Relaxed surfaces of Sc2Co2In (P4/mbm)

Miller indices refer to the conventional cell with roughly a = 7.1 Å, c = 3.3 Å. A slab's termination, or an adsorbate's site, needn't be the most stable one. Unless it was free, the lattice is the bulk crystal's, which may come from another functional.

A (201) slab (20 Co, 10 In and 20 Sc atoms, net moment 17.8 μB), relaxed in r2SCAN:
50
Lattice="7.1808 0 0 0 9.848 0 0 0 25.8245" pbc="T T F"
Sc 4.622 1.768 7.555
Sc 6.15 6.692 7.555
In 0.001 3.599 7.994
Co 4.612 4.549 8.041
In 3.589 8.523 7.994
Co 6.16 9.473 8.041
Sc 1.414 0.828 8.28
Sc 2.177 5.752 8.28
Co 2.852 3.13 8.609
Co 0.739 8.054 8.609
Co 6.358 1.332 9.615
Co 4.414 6.256 9.615
Sc 4.929 3.572 10.305
Sc 5.843 8.496 10.305
In 3.608 0.85 10.413
In 7.163 5.774 10.413
Sc 1.295 2.942 10.79
Sc 2.295 7.866 10.79
Co 0.754 0.297 10.898
Co 2.837 5.221 10.898
Co 6.391 3.802 12.458
Co 4.38 8.726 12.458
Sc 5.912 1.067 12.568
Sc 4.859 5.991 12.568
In 3.59 3.147 12.912
In 0 8.071 12.912
Sc 2.321 0.303 13.256
Sc 1.269 5.227 13.256
Co 0.79 2.492 13.366
Co 2.801 7.416 13.366
Co 4.344 1.073 14.926
Co 6.427 5.997 14.926
Sc 5.885 3.352 15.034
Sc 4.886 8.276 15.034
In 0.017 0.52 15.412
In 3.573 5.444 15.412
Sc 2.252 2.722 15.519
Sc 1.338 7.646 15.519
Co 2.767 0.038 16.21
Co 0.823 4.962 16.21
Co 4.329 3.164 17.215
Co 6.442 8.088 17.215
Sc 5.004 0.542 17.544
Sc 5.767 5.466 17.544
Co 2.569 1.746 17.784
In 7.18 2.695 17.83
Co 1.021 6.67 17.784
In 3.592 7.619 17.83
Sc 2.559 4.526 18.269
Sc 1.031 9.45 18.269

A (001) slab (16 Co, 8 In and 16 Sc atoms, net moment 15.7 μB), relaxed in r2SCAN with the first 20 atoms held:
40
Lattice="7.1808 0 0 0 7.1808 0 0 0 26.6939" pbc="T T F"
Sc 2.296 1.294 10.82
Sc 5.887 2.296 10.82
Sc 1.294 4.885 10.82
Sc 4.885 5.887 10.82
In 0 0 12.505
Co 4.391 0.801 12.505
Co 0.801 2.789 12.505
In 3.59 3.59 12.505
Co 6.38 4.391 12.505
Co 2.789 6.38 12.505
Sc 2.296 1.294 14.189
Sc 5.887 2.296 14.189
Sc 1.294 4.885 14.189
Sc 4.885 5.887 14.189
In 0 0 15.874
Co 4.391 0.801 15.874
Co 0.801 2.789 15.874
In 3.59 3.59 15.874
Co 6.38 4.391 15.874
Co 2.789 6.38 15.874
Sc 2.317 1.274 7.589
Sc 5.907 2.317 7.589
Sc 1.274 4.864 7.589
Sc 4.864 5.907 7.589
In 0 0 9.097
Co 4.398 0.808 9.066
Co 0.808 2.783 9.066
In 3.59 3.59 9.097
Co 6.373 4.398 9.066
Co 2.783 6.373 9.066
Sc 2.317 1.274 17.547
Sc 5.907 2.317 17.547
Sc 1.274 4.864 17.547
Sc 4.864 5.907 17.547
In 0 0 19.238
Co 4.429 0.839 19.212
Co 0.839 2.752 19.212
In 3.59 3.59 19.238
Co 6.342 4.429 19.212
Co 2.752 6.342 19.212

A (100) slab (8 Co, 4 In and 8 Sc atoms, net moment 7.9 μB), relaxed in r2SCAN:
20
Lattice="3.3697 0 0 0 7.1808 0 0 0 28.2598" pbc="T T F"
Sc 0 4.787 7.617
Co 1.685 2.658 8.016
In 1.685 0.006 8.743
Co 1.685 4.387 9.44
Sc 0 2.33 10.09
Sc 0 5.913 11.095
Co 1.685 0.851 11.518
In 1.685 3.624 12.34
Co 1.685 6.427 13.123
Sc 0 1.33 13.639
Sc 0 4.92 14.621
Co 1.685 2.836 15.137
In 1.685 0.034 15.92
Co 1.685 4.441 16.742
Sc 0 2.323 17.165
Sc 0 5.92 18.17
Co 1.685 0.797 18.82
In 1.685 3.597 19.516
Co 1.685 6.248 20.244
Sc 0 1.196 20.643

A (211) slab (20 Co, 10 In and 20 Sc atoms, net moment 18.4 μB), relaxed in r2SCAN with the first 17 atoms held:
50
Lattice="7.9322 0 0 -2.863 9.4227 0 0 0 25.7803" pbc="T T F"
In 4.353 4.938 11.356
Sc 6.241 2.557 12.099
Co 3.647 9.259 12.134
Co 0.397 6.756 12.259
Sc -2.216 7.543 12.424
In 1.103 1.214 12.518
Sc 1.559 4.308 12.613
Co -1.053 5.095 12.778
Co 3.628 2.592 12.903
Sc 1.034 9.294 12.938
In 2.922 6.913 13.681
Sc 4.809 4.532 14.424
Co 5.078 1.812 14.459
Co -1.035 8.731 14.584
Sc 7.148 0.096 14.749
In -0.328 3.189 14.843
Sc 0.128 6.283 14.938
Sc -1.683 8.07 7.542
Co -1.364 5.496 7.732
Co 3.235 2.817 7.811
In 1.119 6.67 7.827
Sc 0.73 3.525 7.893
Sc 4.369 0.298 8.019
Co 1.926 1.1 8.269
Sc 3.923 5.381 8.298
Co 3.511 8.019 8.377
In 5.79 2.966 8.92
Co 5.11 7.271 9.706
Sc 7.665 0.579 9.78
Co 1.91 4.768 9.881
Sc -0.742 5.53 10.139
In -0.333 8.636 10.231
Sc 2.993 2.33 10.311
Co 0.39 3.102 10.439
Co 5.05 0.598 10.505
Sc 2.477 7.323 10.642
Co 5.398 7.065 15.124
Sc 2.438 1.887 15.171
Co 2.229 4.581 15.36
In 1.475 8.898 16.13
Sc 3.408 6.491 16.686
Co 3.724 3.77 16.819
Co 0.429 1.249 16.882
Sc 5.757 2.132 17.012
In 6.163 5.177 17.188
Sc -1.338 8.273 17.156
Co 0.775 6.432 17.346
Co 4 9.066 17.302
Sc 0.992 3.808 17.493
In 2.893 1.522 18.079

A (211) slab (40 Co, 20 In and 40 Sc atoms, net moment 36 μB), relaxed in r2SCAN:
100
Lattice="9.848 0 0 -5.236 15.1791 0 0 0 26.5237" pbc="T T F"
In 1.037 0.393 7.696
Sc 0.737 6.854 8.278
Sc 2.895 14.424 8.277
Co 4.082 3.677 8.511
Co -1.844 7.284 8.491
Co 0.345 14.961 8.471
In -1.481 4.598 8.573
Sc 5.478 5.91 8.632
Co -3.531 11.276 8.56
In 0.811 12.165 8.588
Sc -2.041 13.44 8.611
Sc 1.316 3.334 8.718
Sc 3.636 10.931 8.754
Co 5.155 13.152 8.895
Co 9.002 1.843 8.991
Sc 6.31 2.327 9.06
Co 2.855 5.437 9.051
Co 1.411 9.497 9.111
Sc -1.248 9.858 9.057
In 3.432 1.184 9.617
In 5.757 8.791 9.666
Co 7.769 0.63 10.415
Co 0.236 8.169 10.431
Sc 2.935 7.689 10.518
Sc 0.568 0.076 10.616
Co 6.327 4.401 10.64
Co -1.219 11.965 10.635
Sc -2.052 6.719 10.893
Sc 0.286 14.286 10.871
In 0.827 5.4 10.976
Sc -3.872 11.657 11.033
In 3.135 12.98 10.961
Sc 3.669 4.025 11.062
Co 1.421 2.591 11.236
Co 5.131 6.317 11.175
Co 3.719 10.187 11.233
Co -2.372 13.909 11.178
Sc 8.601 3.076 11.354
Sc 1.052 10.678 11.384
In 5.789 1.987 12.109
In -1.773 9.579 12.103
Sc 2.927 0.906 12.825
Sc 5.237 8.484 12.822
Co 0.272 1.431 12.885
Co 2.57 9.009 12.854
Co -1.203 5.235 12.987
Co 1.116 12.827 13.021
Sc 0.315 7.524 13.166
Sc 2.63 15.104 13.172
In 3.147 6.181 13.262
In -4.395 13.771 13.262
Sc 5.979 4.838 13.358
Sc -1.572 12.438 13.352
Co -2.351 7.127 13.536
Co -0.058 14.715 13.502
Co 6.022 10.931 13.639
Co 3.724 3.353 13.67
Sc 1.057 3.879 13.702
Sc 3.367 11.456 13.699
In 8.067 2.783 14.421
In 0.505 10.375 14.415
Sc 5.242 1.684 15.139
Sc -2.307 9.286 15.169
Co 2.575 2.175 15.291
Co 1.163 6.045 15.349
Co 4.873 9.771 15.287
Co 3.43 13.632 15.346
Sc 0.318 0.705 15.491
In 5.468 6.963 15.548
Sc 2.625 8.337 15.462
Sc -1.502 5.643 15.63
In -2.077 14.561 15.562
Sc 0.773 13.255 15.653
Co 7.513 0.397 15.888
Co -0.033 7.962 15.884
Sc -4.122 12.286 15.907
Sc 3.359 4.673 16.006
Co 6.058 4.193 16.092
Co -1.475 11.732 16.109
In 0.537 3.571 16.857
In 2.862 11.178 16.907
Co 4.883 2.865 17.413
Sc 7.542 2.505 17.466
Co 3.439 6.926 17.473
Sc -0.016 10.035 17.463
Co -2.708 10.52 17.533
Co -4.097 14.39 17.628
Sc 2.658 1.431 17.77
Sc 4.978 9.028 17.806
In 5.483 0.197 17.935
Sc 0.816 6.452 17.892
Sc 3.099 14.101 17.913
Co -0.023 1.086 17.963
Co -1.71 5.078 18.033
In -2.073 7.764 17.951
Co 2.212 8.685 18.012
Co 0.713 12.58 18.052
Sc 5.557 5.509 18.246
Sc -1.837 13.118 18.246
In 5.257 11.97 18.827
